Relaxed structures: amorphous SiO2/HfO2 with an oxide layer of 50% Mg and 50% Ta

Each slab has the added oxide between SiO2 below and HfO2 above. Learned potentials melted, quenched and relaxed it. DFT then relaxed only its middle, for up to 12 steps.

A slab (Hf24Mg4O110Si24Ta4), relaxed in r2SCAN:
166
Lattice="10.5 0 0 0 10.5 0 0 0 29" pbc="T T F"
O 3.506 0.895 5.172
O 6.03 0.002 5.299
O 0.724 1.404 5.322
O 8.492 1.073 5.4
O 3.828 8.836 5.611
Si 4.524 10.298 5.835
Si 2.151 1.126 6.055
Si 7.138 0.727 6.245
Si 9.848 1.529 6.179
O 7.426 4.479 6.228
O 1.508 7.546 6.172
O 4.62 3.964 6.284
O 1.972 4.996 6.381
O 9.909 5.659 6.462
O 9.697 3.078 6.586
Si 2.565 8.672 6.655
O 6.497 2.115 6.815
Si 0.924 6.165 6.846
O 1.912 10.171 6.777
Si 6.124 3.7 6.887
Si 8.919 4.444 6.934
O 2.488 2.455 6.951
Si 3.104 3.962 6.951
O 7.571 10.186 7.428
O 4.598 0.019 7.473
O 9.974 0.565 7.492
O 3.237 8.404 8.13
Si 8.942 10.105 8.31
O 6.092 4.233 8.43
O 3.309 4.565 8.416
O 0.801 6.593 8.415
O 9.435 8.549 8.545
O 8.658 4.427 8.553
Si 4.135 9.627 8.758
Si 0.222 7.885 9.262
O 1.135 9.228 9.251
Si 7.31 4.41 9.469
O 5.618 9.487 9.593
O 8.31 10.466 9.776
Si 2.741 4.461 9.923
O 3.283 10.378 9.905
O 1.202 3.862 10.093
O 1.144 1.265 10.208
O 7.323 2.982 10.254
Si 1.721 10.268 10.329
O 7.1 5.638 10.394
O 2.927 5.975 10.516
Si 6.925 9.903 10.523
O 10.481 7.534 10.814
O 3.631 3.481 10.942
Si 0.69 2.579 11.022
O 9.596 2.334 11.339
Si 7.947 2.139 11.428
O 6.84 0.788 11.493
O 7.21 8.699 11.548
Mg 6.521 6.858 11.6
O 1.304 9.685 11.768
Si 3.09 6.444 12.064
O 4.555 7.281 12.223
Si 0.585 8.261 12.182
O 1.584 2.801 12.409
Si 3.067 3.498 12.482
O 1.867 7.322 12.564
O 7.538 2.604 12.923
O 3.088 5.061 12.913
O 4.321 9.928 12.903
Mg 5.416 0.988 13.09
O 7.522 6.46 13.28
O 9.992 8.435 13.298
Mg 8.106 8.383 13.353
Si 4.612 8.486 13.463
O 4.058 2.78 13.617
O 6.121 8.637 14.217
O 9.473 0.9 14.359
O 3.676 7.67 14.513
Ta 8.039 1.998 14.714
O 6.532 0.81 14.793
Ta 7.343 5.643 14.941
O 8.091 3.906 15.105
Si 3.762 3.113 15.302
O 5.529 5.593 15.263
O 3.161 4.601 15.516
O 2.612 1.992 15.603
O 1.454 10.214 15.947
Ta 3.774 6.401 15.967
O 8.104 9.525 16.042
Ta 6.146 9.558 16.004
O 4.32 10.381 15.962
O 8.17 6.739 16.099
O 5.028 2.787 16.226
Hf 9.969 0.088 16.266
Si 2.834 0.496 16.262
O 8.712 1.813 16.533
O 5.223 7.891 16.529
O 2.089 7.005 16.632
Mg 8.569 7.763 17.74
O 10.178 9.153 17.848
O 2.851 0.884 17.87
O 4.219 6.005 17.86
O 0.008 1.143 17.995
O 6.377 9.457 17.992
O 6.841 1.461 18.187
O 6.879 3.962 18.162
Hf 5.219 2.683 18.257
O 3.268 3.506 18.312
O 10.401 3.712 18.26
Hf 1.317 7.827 18.268
Hf 8.536 2.672 18.393
O 3.265 8.715 18.466
Hf 1.55 2.46 18.621
O 10.033 6.698 18.571
Hf 5.176 7.783 18.631
O 7.076 6.925 18.767
O 1.798 6.309 19.521
O 4.856 1.138 19.619
Hf 3.421 5.121 19.632
Hf 6.786 0.073 19.68
Hf 10.477 5.16 19.67
Hf 6.713 5.263 19.73
Hf 3.26 10.342 19.68
Hf 10.214 10.394 19.679
O 8.652 1.339 19.881
O 1.566 1.135 20.068
O 5.136 3.853 20.083
O 8.579 4.25 20.09
O 1.347 9.092 20.073
O 8.492 9.289 20.101
O 1.597 3.874 20.19
O 4.967 6.397 20.156
O 5.127 9.194 20.209
O 3.291 5.085 21.811
O 6.796 5.084 21.807
O 10.306 5.085 21.811
O 3.3 10.334 21.819
O 6.804 10.335 21.82
O 10.305 10.336 21.815
O 3.303 2.558 22.012
O 6.807 2.559 22.009
O 10.306 2.558 22.014
O 3.299 7.809 22.012
O 6.8 7.809 22.003
O 10.299 7.81 22.006
Hf 1.554 3.676 22.299
Hf 5.053 3.675 22.293
Hf 8.557 3.673 22.296
Hf 1.549 8.926 22.3
Hf 5.051 8.926 22.303
Hf 8.551 8.926 22.299
Hf 3.304 1.089 23.402
Hf 6.806 1.091 23.402
Hf 10.305 1.087 23.403
Hf 3.297 6.337 23.396
Hf 6.798 6.339 23.392
Hf 10.299 6.34 23.396
O 1.556 2.238 23.83
O 5.057 2.238 23.822
O 8.555 2.239 23.829
O 1.55 5.046 23.773
O 5.046 5.045 23.762
O 8.55 5.048 23.763
O 1.546 7.489 23.826
O 5.051 7.486 23.824
O 8.547 7.488 23.823
O 1.552 10.295 23.774
O 5.053 10.296 23.776
O 8.558 10.296 23.773

A slab (Hf24Mg4O110Si24Ta4), relaxed in r2SCAN:
166
Lattice="10.5 0 0 0 10.5 0 0 0 29" pbc="T T F"
O 4.682 3.587 5.3
O 3.889 1.062 5.385
O 7.399 4.626 5.412
O 5.248 6.187 5.378
O 4.439 8.883 5.475
O 2.062 2.992 5.737
O 0.279 1.008 5.817
Si 5.783 4.693 5.796
Si 3.622 2.554 6.024
O 9.86 3.636 5.988
O 9.553 6.292 6.146
O 8.658 9.953 6.073
Si 5.192 7.603 6.173
Si 4.602 10.347 6.182
O 6.201 0.14 6.349
Si 0.587 2.57 6.309
Si 8.778 4.847 6.313
O 6.732 8.081 6.45
O 0.325 8.695 6.584
Si 10.162 10.208 6.614
Si 7.301 9.563 6.852
Si 10.303 7.266 7.238
O 5.727 4.439 7.388
O 4.367 7.405 7.543
O 3.867 2.398 7.643
O 4.069 10.345 7.727
O 0.714 2.523 7.925
O 8.222 4.952 7.859
O 1.017 6.368 7.854
O 10.142 0.188 8.168
Si 6.739 4.906 8.546
O 9.318 7.638 8.482
O 7.586 9.566 8.455
Si 4.22 1.172 8.669
Si 10.347 1.604 8.936
O 8.723 2.088 8.869
Si 4.479 6.776 9.016
O 5.845 1.419 9.094
Si 1.678 5.736 9.146
O 3.258 5.674 9.111
O 5.963 6.164 9.194
Si 8.404 8.584 9.508
Si 7.241 2.175 9.602
O 6.825 3.743 9.662
O 3.332 1.002 10
O 4.255 7.879 10.146
O 0.524 1.541 10.332
O 0.874 5.222 10.32
O 7.9 7.421 10.505
O 8.732 9.757 10.603
O 2.11 9.193 10.974
O 7.667 1.697 11.109
Si 2.837 0.163 11.33
Si 3.485 8.386 11.491
Si 8.357 0.343 11.736
O 8.61 5.235 11.908
Si 8.488 6.834 11.943
Si 0.45 1.708 11.968
O 4.12 9.837 11.996
Mg 0.216 5.219 12.139
O 1.97 1.146 12.291
O 10.489 3.175 12.318
O 9.978 7.331 12.335
O 9.819 0.601 12.396
O 3.369 7.094 12.431
O 7.136 10.467 12.809
Mg 8.618 3.604 12.963
O 7.416 7.452 13.049
O 4.411 4.723 13.336
O 1.692 5.329 13.463
Si 3.223 5.868 13.542
O 5.594 2.27 13.718
Mg 0.051 8.51 13.827
Si 6.831 1.223 13.949
O 8.206 2.002 13.99
Si 5.375 3.812 14.328
Ta 7.16 8.675 14.449
O 1.653 9.465 14.401
O 6.93 4.387 14.469
O 9.558 4.559 14.508
O 5.249 8.95 14.628
O 8.926 9.469 14.6
O 3.442 6.513 15.017
O 0.219 1.613 15.199
O 0.468 7.071 15.196
O 6.745 0.273 15.29
Ta 0.574 5.254 15.474
Hf 1.729 0.454 15.738
Mg 2.139 7.957 15.721
O 4.774 3.857 15.811
Hf 9.225 0.548 15.921
O 3.831 1.191 15.905
O 2.017 4.214 15.933
O 7.318 7.667 15.942
Ta 8.224 4.223 15.971
Ta 4.799 9.993 16.19
O 8.092 2.463 16.553
O 3.102 9.37 16.58
Hf 3.587 5.273 16.732
O 0.239 10.041 16.709
O 9.899 4.87 16.969
O 7.478 5.266 17.266
O 2.109 6.608 17.366
O 5.438 8.75 17.524
O 5.442 0.655 17.769
O 2.062 1.2 17.788
O 5.132 6.071 17.798
O 8.454 0.163 17.858
Hf 3.888 2.043 17.92
Hf 6.842 7.282 17.945
O 3.485 3.975 18.306
Hf 7.455 1.959 18.535
O 8.806 7.397 18.455
O 5.75 3.03 18.741
O 8.661 3.363 19.071
Hf 8.976 5.315 19.128
O 0.545 8.682 19.209
Hf 1.917 7.146 19.276
Hf 1.739 10.367 19.311
Hf 5.126 4.835 19.415
O 3.231 8.836 19.372
Hf 9.038 9.393 19.363
Hf 5.253 9.805 19.402
O 6.959 8.685 19.503
O 3.68 0.909 19.746
O 6.979 5.848 19.739
O 0.216 6.012 19.823
O 10.425 0.534 19.862
O 6.908 0.7 19.944
O 3.541 6.074 19.925
O 1.79 4.742 21.5
O 5.289 4.742 21.499
O 8.784 4.744 21.502
O 1.8 9.992 21.496
O 5.301 9.992 21.5
O 8.796 9.994 21.497
O 1.793 2.021 21.69
O 5.294 2.02 21.697
O 8.793 2.024 21.693
O 1.794 7.271 21.694
O 5.296 7.271 21.696
O 8.795 7.271 21.695
Hf 0.043 0.909 21.975
Hf 3.543 0.907 21.98
Hf 7.044 0.907 21.983
Hf 0.043 6.158 21.982
Hf 3.544 6.158 21.98
Hf 7.043 6.156 21.984
Hf 1.79 3.493 23.083
Hf 5.29 3.495 23.085
Hf 8.79 3.494 23.087
Hf 1.797 8.745 23.082
Hf 5.298 8.745 23.086
Hf 8.797 8.745 23.083
O 0.046 10.04 23.449
O 0.042 2.346 23.507
O 3.538 2.349 23.505
O 7.042 2.347 23.511
O 0.036 4.789 23.456
O 3.539 4.792 23.457
O 7.034 4.789 23.46
O 0.047 7.598 23.51
O 3.546 7.601 23.505
O 7.048 7.597 23.511
O 3.548 10.043 23.457
O 7.049 10.041 23.459

A slab (Hf24Mg4O110Si24Ta4), relaxed in r2SCAN:
166
Lattice="10.5 0 0 0 10.5 0 0 0 29" pbc="T T F"
O 6.951 3.549 5.312
O 6.337 0.711 5.382
O 8.089 6.135 5.638
O 4.456 2.57 5.683
O 9.718 8.455 5.695
Si 6.037 2.273 5.824
O 1.895 8.942 5.846
O 7.079 8.586 5.864
O 0.237 0.528 5.989
Si 8.378 7.651 6.23
O 2.039 2.406 6.319
Si 7.242 4.876 6.285
Si 0.393 9.435 6.288
Si 6.135 9.835 6.304
O 3.613 6.975 6.374
O 4.548 9.423 6.354
O 5.799 5.492 6.678
Si 3.227 8.515 6.702
O 9.952 2.892 6.81
Si 0.662 1.818 6.895
Si 3.451 2.865 6.939
O 3.433 4.455 7.221
Si 4.321 5.8 7.244
O 6.229 2.314 7.421
O 8.01 4.345 7.629
O 8.595 7.397 7.817
O 6.647 10.227 7.801
O 0.296 9.447 7.901
Si 8.977 3.139 8.093
O 2.76 8.645 8.275
Si 6.831 1.205 8.422
O 3.767 2.085 8.356
O 0.946 1.65 8.506
O 8.358 1.677 8.524
O 4.397 6.359 8.741
Si 1.286 8.733 8.963
O 0.512 7.299 9.14
Si 9.352 7.613 9.279
O 9.864 3.585 9.361
O 5.873 1.358 9.728
Si 4.433 2.128 9.798
Si 0.648 2.673 9.813
O 9.089 9.041 9.883
O 4.571 3.701 10.093
Si 4.686 5.361 10.073
O 1.712 3.803 10.327
O 1.608 9.619 10.296
Mg 9.504 0.245 10.504
O 6.092 5.643 10.596
O 8.951 6.565 10.592
O 3.415 1.244 10.734
O 0.289 1.667 10.994
O 3.407 5.756 11.007
Si 2.766 10.314 11.236
O 7.934 1.236 11.266
Si 2.088 4.965 11.41
O 4.037 9.323 11.518
O 0.949 6.118 11.598
Mg 7.09 6.662 11.723
Si 9.902 6.302 11.924
O 6.549 8.438 11.947
Si 5.375 9.346 12.436
O 9.562 10.297 12.555
O 2.074 0.074 12.662
O 9.387 4.946 12.673
O 5.835 0.396 12.78
Mg 0.481 1.333 12.918
O 2.252 4.314 12.88
Ta 7.732 0.886 12.968
O 9.599 7.571 12.954
O 9.213 2.226 13.526
O 6.974 5.476 13.464
Si 9.399 9.053 13.576
Mg 3.256 0.884 13.935
O 6.85 2.519 13.853
Ta 8.284 3.912 13.877
O 4.104 2.776 14.09
O 4.992 8.988 14.056
Si 2.605 3.427 14.158
O 7.918 9.474 14.157
O 1.665 2.136 14.272
O 4.518 6.252 14.504
Si 6.043 5.801 14.785
O 10.473 9.425 14.753
O 6.754 7.189 15.435
Hf 5.527 2.329 15.503
O 2.576 4.384 15.482
O 1.753 7.717 15.453
Ta 6.188 9.065 15.489
O 8.789 4.225 15.563
O 6.074 4.375 15.581
O 4.021 0.691 15.679
O 6.708 0.502 15.801
Hf 3.047 6.289 15.814
Si 0.751 8.803 16.007
O 4.99 8.897 16.907
O 1.588 9.839 16.986
O 10.137 8.402 17.128
O 6.818 2.478 17.317
O 4.279 2.605 17.261
O 4.231 5.716 17.306
O 7.579 9.13 17.284
Hf 3.029 0.792 17.378
O 9.309 2.265 17.383
O 1.696 5.672 17.403
O 9.472 5.914 17.439
O 1.718 2.348 17.51
Hf 8.003 0.728 17.567
Hf 8.304 4.134 17.641
O 7.082 5.928 17.746
Hf 2.901 4.085 17.827
Ta 8.368 7.432 17.944
O 9.649 0.286 18.785
O 4.432 0.492 18.786
Hf 0.234 2.191 18.885
Hf 0.437 5.852 18.925
Hf 5.497 9.181 18.916
Hf 0.548 9.275 18.942
Hf 5.562 2.437 18.964
Hf 5.427 5.903 18.962
O 9.727 4.036 19.068
O 6.933 0.642 19.268
O 4.373 4.108 19.291
O 4.444 7.618 19.257
O 1.68 0.502 19.363
O 6.962 3.963 19.37
O 1.671 4.088 19.437
O 1.585 7.588 19.397
O 9.531 7.593 19.388
O 6.97 7.704 19.386
O 0.528 2.321 21.047
O 0.528 5.822 21.049
O 0.528 9.32 21.049
O 5.777 2.321 21.054
O 5.777 5.821 21.055
O 5.778 9.32 21.054
O 3.055 2.316 21.249
O 8.303 2.316 21.25
O 3.055 5.816 21.248
O 8.304 5.817 21.249
O 3.056 9.316 21.246
O 8.306 9.315 21.25
Hf 1.943 0.566 21.533
Hf 7.192 0.565 21.538
Hf 1.943 4.066 21.532
Hf 7.191 4.066 21.538
Hf 1.942 7.566 21.532
Hf 7.192 7.566 21.538
Hf 4.528 2.315 22.639
Hf 9.78 2.315 22.633
Hf 4.527 5.815 22.638
Hf 9.779 5.816 22.634
Hf 4.527 9.315 22.637
Hf 9.78 9.314 22.636
O 0.575 0.57 23.006
O 5.823 0.568 23.01
O 0.575 4.067 23.004
O 5.824 4.068 23.012
O 0.576 7.569 23.006
O 5.823 7.569 23.012
O 3.383 0.566 23.061
O 8.635 0.566 23.061
O 3.382 4.067 23.06
O 8.635 4.066 23.06
O 3.382 7.566 23.059
O 8.634 7.565 23.063

A slab (Hf24Mg4O110Si24Ta4), relaxed in r2SCAN:
166
Lattice="10.5 0 0 0 10.5 0 0 0 29" pbc="T T F"
O 7.549 8.555 5.317
O 9.002 6.321 5.498
O 10.416 8.448 5.454
O 5.518 10.246 5.661
O 6.22 2.295 5.849
Si 8.935 7.883 5.858
O 3.552 1.296 5.958
O 8.865 1.651 6.042
O 2.024 6.709 6.111
O 2.268 9.375 6.07
O 0.997 1.225 6.187
Si 5.123 1.172 6.339
O 8.237 4.099 6.308
O 0.493 4.634 6.257
Si 1.264 8.144 6.357
Si 6.49 9.203 6.396
Si 9.44 5.14 6.527
Si 2.34 0.419 6.593
Si 7.66 2.62 6.561
Si 10.136 1.412 7.012
Si 1.809 5.321 6.977
O 3.163 4.462 7.279
O 5.609 8.139 7.251
O 7.305 10.165 7.444
O 8.773 8.165 7.467
O 9.89 0.076 7.89
O 0.75 8.021 7.907
O 5.156 1.197 7.977
O 10.246 2.674 8.04
O 9.471 5.821 8.004
O 2.434 0.303 8.203
O 7.465 2.416 8.165
Si 8.641 9.618 8.169
O 1.423 5.681 8.53
O 5.323 3.706 8.677
Si 4.047 4.688 8.671
O 4.529 6.225 8.683
Si 0.167 6.698 8.703
Si 5.025 7.752 8.727
Si 6.013 2.256 8.874
O 3.753 8.69 9.144
Si 3.004 10.038 9.494
Si 10.265 2.581 9.721
O 8.312 9.502 9.732
O 6.212 7.869 9.79
O 3.334 4.409 10.07
O 10.375 1.036 10.229
O 10.206 7.157 10.181
O 1.07 3.338 10.275
O 1.715 9.579 10.334
O 3.912 0.461 10.444
O 6.127 1.792 10.4
O 9.002 3.251 10.511
Si 7.161 8.811 10.663
Si 2.214 4.064 11.143
Si 0.667 10.456 11.145
Si 5.284 0.715 11.303
O 6.264 9.906 11.412
Si 9.641 7.812 11.566
O 8.025 7.864 11.651
O 10.146 9.347 11.807
O 1.689 5.498 11.878
Si 8.776 3.398 12.135
O 1.236 0.727 12.427
O 2.749 3.363 12.469
O 7.661 4.507 12.531
O 4.968 5.165 12.576
O 4.862 1.163 12.749
O 10.146 4.091 12.732
O 10.116 6.844 12.779
O 8.546 1.988 12.868
Si 0.431 5.467 12.927
Mg 2.922 1.535 13.08
Mg 9.999 0.759 13.383
Mg 3.241 5.197 13.496
Ta 6.228 4.765 13.761
Mg 7.048 1.242 14.21
O 3.773 7.029 14.159
O 6.149 3.014 14.372
O 8.617 10.209 14.407
O 1.082 5.409 14.451
O 2.811 1.887 15.031
O 0.335 1.016 15.165
O 4.215 4.657 15.175
O 6.425 5.884 15.347
O 5.35 0.702 15.387
Hf 4.508 2.752 15.693
Ta 4.588 7.022 15.744
O 6.071 8.537 15.854
O 3.677 8.967 16.047
Ta 9.322 0.227 16.05
O 7.949 1.619 16.056
O 9.032 5.022 16.064
Si 5.081 9.824 16.15
Ta 0.297 5.199 16.228
Hf 1.672 1.66 16.715
O 0.799 3.63 17.097
O 3.204 6.771 17.086
O 0.012 9.416 17.077
O 5.838 3.237 17.322
O 0.525 6.749 17.287
O 3.349 2.683 17.366
Hf 7.049 5.038 17.431
O 10.167 1.42 17.53
O 5.711 6.695 17.587
Hf 2.006 8.524 17.573
O 2.437 0.028 17.698
O 5.434 10.153 17.714
O 8.085 10.202 17.656
Hf 7.291 1.715 18.035
O 8.211 6.574 18.06
Hf 7.111 8.382 18.105
O 8.251 3.575 18.227
Hf 10.038 3.011 19.072
Hf 4.385 3.253 19.102
Hf 4.382 6.592 19.132
Hf 9.927 6.897 19.12
O 3.349 8.464 19.087
Hf 9.875 10.316 19.057
O 3.349 4.945 19.279
Hf 4.102 10.473 19.261
O 5.979 4.958 19.394
O 0.77 8.474 19.412
O 8.701 8.575 19.395
O 8.616 1.431 19.521
O 5.842 1.508 19.468
O 0.107 4.982 19.456
O 0.707 1.427 19.64
O 5.931 8.339 19.614
O 3.33 1.65 19.71
O 4.781 3.225 21.207
O 10.033 3.228 21.197
O 4.782 6.722 21.206
O 10.033 6.721 21.196
O 4.786 10.222 21.204
O 10.036 10.22 21.196
O 2.061 3.216 21.398
O 7.307 3.221 21.401
O 2.061 6.716 21.401
O 7.309 6.719 21.402
O 2.063 10.217 21.395
O 7.31 10.219 21.397
Hf 0.951 1.466 21.68
Hf 6.198 1.469 21.69
Hf 0.947 4.967 21.683
Hf 6.196 4.97 21.692
Hf 0.95 8.465 21.681
Hf 6.199 8.47 21.69
Hf 3.531 3.215 22.791
Hf 8.785 3.22 22.784
Hf 3.532 6.715 22.791
Hf 8.786 6.718 22.785
Hf 3.533 10.216 22.788
Hf 8.787 10.218 22.782
O 2.386 1.464 23.212
O 4.829 1.469 23.162
O 7.641 1.469 23.212
O 10.08 1.472 23.15
O 2.385 4.964 23.213
O 4.826 4.97 23.165
O 7.639 4.969 23.215
O 10.079 4.972 23.157
O 2.386 8.468 23.212
O 4.828 8.468 23.161
O 7.64 8.471 23.213
O 10.081 8.468 23.153

A slab (Hf24Mg4O110Si24Ta4), relaxed in r2SCAN:
166
Lattice="10.5 0 0 0 10.5 0 0 0 29" pbc="T T F"
O 5.884 4.93 5.301
O 6.747 2.186 5.387
O 7.482 9.965 5.453
O 4.007 6.961 5.586
O 6.456 7.503 5.599
O 4.28 2.982 5.75
O 2.08 8.963 5.793
O 2.395 1.121 5.869
O 1.597 6.34 5.923
Si 5.82 3.424 5.957
O 1.711 3.65 5.953
Si 5.43 6.338 6.029
Si 7.099 0.85 6.254
Si 2.645 7.499 6.275
O 8.898 7.745 6.312
Si 7.484 8.54 6.265
Si 2.865 2.581 6.39
O 9.919 5.189 6.372
Si 1.023 4.974 6.564
Si 1.762 10.338 6.624
O 0.201 0.15 6.953
O 5.765 0.5 7.153
Si 9.241 6.435 7.202
O 8.332 1.097 7.274
O 6.34 3.605 7.498
O 5.428 6.012 7.644
O 7.07 8.876 7.813
O 7.943 5.783 7.893
O 2.886 7.628 7.88
O 3.097 2.569 7.989
Si 9.657 0.679 8.084
O 2.472 10.2 8.068
O 1.308 4.886 8.166
Si 6.574 5.019 8.28
O 10.321 6.966 8.323
Si 6.027 9.979 8.404
Si 3.154 8.936 8.802
O 10.076 2.051 8.878
O 4.735 9.194 8.932
Si 0.382 5.627 9.377
O 9.482 10.169 9.367
Si 3.188 2.442 9.561
O 6.638 0.229 9.732
O 4.487 1.546 9.867
O 6.476 4.827 9.884
O 1.861 1.763 10.186
Si 0.364 2.445 10.216
O 9.334 5.796 10.15
O 2.65 8.84 10.308
O 3.44 3.821 10.387
O 0.438 4.02 10.362
O 1.432 6.374 10.422
Si 5.808 1.204 10.716
Si 9.665 10.45 10.963
O 6.708 2.508 11.123
O 10.08 1.489 11.32
Si 6.563 4.115 11.328
O 0.338 9.431 11.503
Si 9.027 5.943 11.68
Si 1.88 9.054 11.661
O 8.399 10.01 11.881
Si 3.641 3.919 11.991
Si 1.49 6.144 12.007
O 5.213 0.542 12.093
O 5.206 4.37 12.203
O 7.867 4.768 12.187
O 8.23 7.258 12.227
O 2.585 5.046 12.537
O 10.454 5.836 12.536
O 1.975 7.672 12.583
O 2.671 10.176 12.595
O 3.432 2.425 12.7
Si 3.866 0.861 12.957
Ta 8.432 8.859 13.417
Mg 7.733 5.682 14.169
O 9.781 9.945 14.27
Mg 2.855 9.12 14.386
O 6.983 9.259 14.4
O 4.061 0.393 14.482
O 5.905 6.047 14.525
O 9.086 7.242 14.52
O 4.346 8.31 15.338
O 0.329 5.256 15.55
O 1.486 8.211 15.451
Mg 5.481 9.977 15.507
O 0.621 1.694 15.566
O 8.237 4.582 15.69
O 3.377 5.286 15.838
Ta 4.75 6.543 15.81
Ta 0.001 7.136 15.821
O 8.613 1.577 15.936
Hf 9.976 3.444 15.905
Ta 9.973 0.219 16.021
O 9.613 8.757 16.512
O 6.077 6.555 17.303
O 6.325 10.245 17.371
O 0.958 3.459 17.469
O 8.792 6.748 17.476
O 3.508 10.323 17.504
O 0.952 10.419 17.47
O 3.484 3.223 17.594
O 0.981 6.827 17.594
O 3.524 6.98 17.642
O 6.38 3.305 17.658
O 8.96 3.366 17.653
Hf 2.475 5.029 17.7
Hf 7.663 5.013 17.758
O 8.85 10.482 17.78
Hf 2.37 1.546 17.906
Hf 2.336 8.644 17.948
Hf 7.952 8.655 17.892
Hf 7.735 1.669 17.99
Hf 5.035 10.3 19.045
Hf 4.972 3.289 19.095
Hf 10.314 3.368 19.23
O 3.897 5.071 19.197
Hf 5.003 6.839 19.156
Hf 10.218 6.787 19.209
O 3.891 1.505 19.315
O 9.092 5.087 19.346
Mg 10.213 10.401 19.314
O 6.448 8.498 19.414
O 9.142 8.511 19.404
O 3.889 8.64 19.376
O 6.391 1.488 19.537
O 1.24 1.719 19.532
O 9.096 1.746 19.463
O 1.202 5.092 19.547
O 6.419 5.169 19.516
O 1.22 8.519 19.559
O 0.062 3.332 21.245
O 5.313 3.331 21.239
O 0.064 6.83 21.235
O 5.315 6.832 21.233
O 0.066 10.345 21.235
O 5.317 10.342 21.237
O 2.587 3.331 21.439
O 7.838 3.335 21.442
O 2.586 6.829 21.423
O 7.837 6.836 21.43
O 2.59 10.335 21.426
O 7.84 10.338 21.433
Hf 1.47 1.582 21.725
Hf 6.722 1.586 21.727
Hf 1.47 5.079 21.724
Hf 6.722 5.084 21.722
Hf 1.474 8.582 21.712
Hf 6.725 8.586 21.72
Hf 4.058 3.33 22.822
Hf 9.306 3.334 22.828
Hf 4.055 6.829 22.812
Hf 9.306 6.835 22.817
Hf 4.056 10.332 22.816
Hf 9.31 10.336 22.82
O 0.098 1.581 23.199
O 5.346 1.584 23.196
O 0.097 5.087 23.196
O 2.908 5.085 23.248
O 5.346 5.083 23.188
O 8.156 5.09 23.25
O 0.098 8.586 23.179
O 2.907 8.58 23.237
O 5.346 8.583 23.184
O 8.159 8.585 23.248
O 2.907 1.577 23.251
O 8.158 1.584 23.256
